Relaxed surfaces of ScSi (Cmcm)

Miller indices refer to the conventional cell with roughly a = 4.0 Å, b = 9.9 Å, c = 3.7 Å. A slab's termination, or an adsorbate's site, needn't be the most stable one. Unless it was free, the lattice is the bulk crystal's, which may come from another functional.

A (010) slab (4 Sc and 4 Si atoms), relaxed in RPBE:
8
Lattice="3.694 0 0 0 4.0298 0 0 0 22.6711" pbc="T T F"
Sc 0.923 0 7.576
Si 2.77 2.015 7.972
Si 0.923 2.015 9.645
Sc 2.77 0 10.22
Sc 0.923 2.015 12.451
Si 2.77 0 13.026
Si 0.923 0 14.7
Sc 2.77 2.015 15.095

A (010) slab with N added as an adsorbate (1 N, 8 Sc and 8 Si atoms), relaxed in RPBE with the first 8 atoms held:
17
Lattice="3.694 4.0298 0 -3.694 4.0298 0 0 0 22.6711" pbc="T T F"
Sc -2.77 4.03 6.326
Sc 0.923 4.03 6.326
Si -0.923 2.015 6.722
Si -0.923 6.045 6.722
Si 0.923 2.015 8.395
Si 0.923 6.045 8.395
Sc -0.923 4.03 8.97
Sc 2.77 4.03 8.97
Sc 0.923 5.983 11.14
Sc 0.923 2.085 11.173
Si -1.015 4.025 11.82
Si 2.862 4.025 11.82
Si 0.923 4.035 13.298
Si -2.77 4.284 13.73
Sc -1.105 2.132 13.985
Sc -0.742 6.162 13.985
N 0.923 6.944 14.846

A (010) slab with N added as an adsorbate (1 N, 8 Sc and 8 Si atoms), relaxed in RPBE with the first 8 atoms held:
17
Lattice="3.694 4.0298 0 -3.694 4.0298 0 0 0 22.6711" pbc="T T F"
Sc -2.77 4.03 6.326
Sc 0.923 4.03 6.326
Si -0.923 2.015 6.722
Si -0.923 6.045 6.722
Si 0.923 2.015 8.395
Si 0.923 6.045 8.395
Sc -0.923 4.03 8.97
Sc 2.77 4.03 8.97
Sc 0.924 2.015 11.266
Sc 0.923 6.045 11.266
Si 2.77 4.031 11.663
Si -0.923 4.029 11.763
Si -2.93 4.029 13.563
Si 1.083 4.029 13.563
Sc -0.923 2.096 13.981
Sc -0.923 5.962 13.98
N 2.77 4.029 14.52

A (010) slab (8 Sc and 8 Si atoms), relaxed in RPBE with the first 8 atoms held:
16
Lattice="3.694 4.0298 0 -3.694 4.0298 0 0 0 22.6711" pbc="T T F"
Sc -2.77 4.03 6.326
Sc 0.923 4.03 6.326
Si -0.923 2.015 6.722
Si -0.923 6.045 6.722
Si 0.923 2.015 8.395
Si 0.923 6.045 8.395
Sc -0.923 4.03 8.97
Sc 2.77 4.03 8.97
Sc 0.923 2.01 11.2
Sc 0.923 6.042 11.2
Si -0.923 4.025 11.775
Si 2.77 4.025 11.775
Si -2.77 4.026 13.449
Si 0.923 4.025 13.45
Sc -0.923 2.01 13.843
Sc -0.924 6.04 13.843
